Relaxed structures: F-43m CuBr(110) on Fd-3m Si(100)

2 cells of CuBr(110) on 3 of Si(100), with [1-10] along [011]; the film is strained by +2.4% and −3.4% in the plane and +0.1% along its normal. The learned potential PET-MAD placed the film on the substrate, for up to three pairs of terminations. DFT then relaxed up to 6 Å on each side of the interface, with the rest of the substrate held and the rest of the film rigid, and the same atoms of each slab alone.

The interface (24 Br, 24 Cu, 6 H and 51 Si atoms), relaxed in r2SCAN+rVV10:
105
Lattice="3.8403 0 0 0 11.5209 0 0 0 60.48" pbc="T T F"
H 1.923 1.66 6.719
H 1.923 5.5 6.719
H 1.923 9.34 6.719
H 1.915 3.691 7.869
H 1.915 7.531 7.869
H 1.915 11.371 7.869
Si 1.92 2.223 8.093
Si 1.92 6.063 8.093
Si 1.92 9.904 8.093
Si 3.839 1.896 9.384
Si 3.839 5.736 9.384
Si 3.839 9.576 9.384
Si 0 3.818 10.74
Si 0 7.658 10.74
Si 0 11.498 10.74
Si 1.92 0.002 12.097
Si 1.92 3.842 12.097
Si 1.92 7.683 12.097
Si 1.92 1.92 13.451
Si 1.92 5.76 13.451
Si 1.92 9.601 13.451
Si 0 1.92 14.809
Si 0 5.76 14.809
Si 0 9.601 14.809
Si 0 0 16.167
Si 0 3.84 16.167
Si 0 7.681 16.167
Si 1.92 0 17.524
Si 1.92 3.84 17.524
Si 1.92 7.681 17.524
Si 1.92 1.92 18.882
Si 1.92 5.76 18.882
Si 1.92 9.601 18.882
Si 0 1.92 20.24
Si 0 5.76 20.24
Si 0 9.601 20.24
Si 0 0 21.598
Si 0 3.84 21.598
Si 0 7.681 21.598
Si 1.92 0 22.955
Si 1.92 3.84 22.955
Si 1.92 7.681 22.955
Si 1.92 1.92 24.313
Si 1.92 5.76 24.313
Si 1.92 9.601 24.313
Si 0 1.901 25.682
Si 0 5.749 25.687
Si 0 9.605 25.655
Si 0.001 7.693 27.007
Si 0.001 11.499 27.048
Si 0.001 3.817 27.061
Si 1.921 7.785 28.366
Si 1.921 11.438 28.42
Si 1.921 3.778 28.456
Si 1.932 5.811 29.55
Si 1.919 1.843 29.756
Si 1.922 9.572 29.871
Cu 0.001 1.412 31.104
Cu 0.002 9.396 31.131
Br 1.926 6.166 31.815
Br 1.924 0.539 32.424
Br 0.01 3.278 33.644
Br 0.015 8.946 33.671
Cu 1.93 4.671 33.798
Cu 1.938 10.314 34.213
Cu 0.009 1.99 35.625
Br 1.927 6.118 35.738
Cu 0.005 7.615 35.741
Br 1.93 0.466 35.907
Br 0.011 3.225 37.747
Cu 1.932 4.716 37.747
Br 0.011 8.986 37.747
Cu 1.932 10.477 37.747
Br 1.931 0.345 39.737
Cu 0.012 1.836 39.737
Br 1.931 6.106 39.737
Cu 0.012 7.597 39.737
Br 0.011 3.225 41.727
Cu 1.932 4.716 41.727
Br 0.011 8.986 41.727
Cu 1.932 10.477 41.727
Br 1.931 0.345 43.718
Cu 0.012 1.836 43.717
Br 1.931 6.106 43.718
Cu 0.012 7.597 43.717
Br 0.011 3.225 45.708
Cu 1.932 4.716 45.707
Br 0.011 8.986 45.708
Cu 1.932 10.477 45.707
Br 1.931 0.345 47.698
Cu 0.012 1.836 47.697
Br 1.931 6.106 47.698
Cu 0.012 7.597 47.697
Br 0.012 3.408 49.524
Br 0.012 9.168 49.524
Cu 1.935 4.847 49.959
Cu 1.935 10.607 49.959
Br 1.928 0.77 51.622
Br 1.928 6.53 51.622
Cu 0.006 2.465 51.73
Cu 0.006 8.225 51.73
Cu 1.938 4.246 52.495
Cu 1.938 10.006 52.495
Br 0.016 3.583 53.8
Br 0.016 9.344 53.8

The strained slab of F-43m CuBr(110) alone (24 Br and 24 Cu atoms), relaxed in r2SCAN+rVV10:
48
Lattice="3.8403 0 0 0 11.5209 0 0 0 35.84" pbc="T T F"
Br 1.96 0.649 6.843
Br 1.936 6.405 6.835
Cu 0.017 7.082 8.143
Cu 0.046 1.317 8.154
Cu 1.941 5.317 8.916
Cu 1.956 11.065 8.918
Br 0.017 3.598 9.018
Br 0.027 9.357 9.026
Cu 0.02 1.918 10.688
Cu 0.007 7.667 10.683
Br 1.936 0.471 11.129
Br 1.93 6.227 11.13
Br 0.009 3.161 12.952
Cu 1.931 4.652 12.952
Br 0.009 8.922 12.952
Cu 1.931 10.413 12.952
Br 1.929 0.281 14.942
Cu 0.01 1.772 14.942
Br 1.929 6.041 14.942
Cu 0.01 7.532 14.942
Br 0.009 3.161 16.933
Cu 1.931 4.652 16.932
Br 0.009 8.922 16.933
Cu 1.931 10.413 16.932
Br 1.929 0.281 18.922
Cu 0.01 1.772 18.922
Br 1.929 6.041 18.922
Cu 0.01 7.532 18.922
Br 0.009 3.161 20.913
Cu 1.931 4.652 20.912
Br 0.009 8.922 20.913
Cu 1.931 10.413 20.912
Br 1.929 0.281 22.903
Cu 0.01 1.772 22.902
Br 1.929 6.041 22.903
Cu 0.01 7.532 22.902
Br 0.01 3.344 24.729
Br 0.01 9.104 24.729
Cu 1.933 4.782 25.164
Cu 1.933 10.543 25.164
Br 1.927 0.706 26.827
Br 1.927 6.466 26.827
Cu 0.004 2.401 26.935
Cu 0.004 8.161 26.935
Cu 1.936 4.182 27.7
Cu 1.936 9.942 27.7
Br 0.015 3.519 29.005
Br 0.015 9.28 29.005
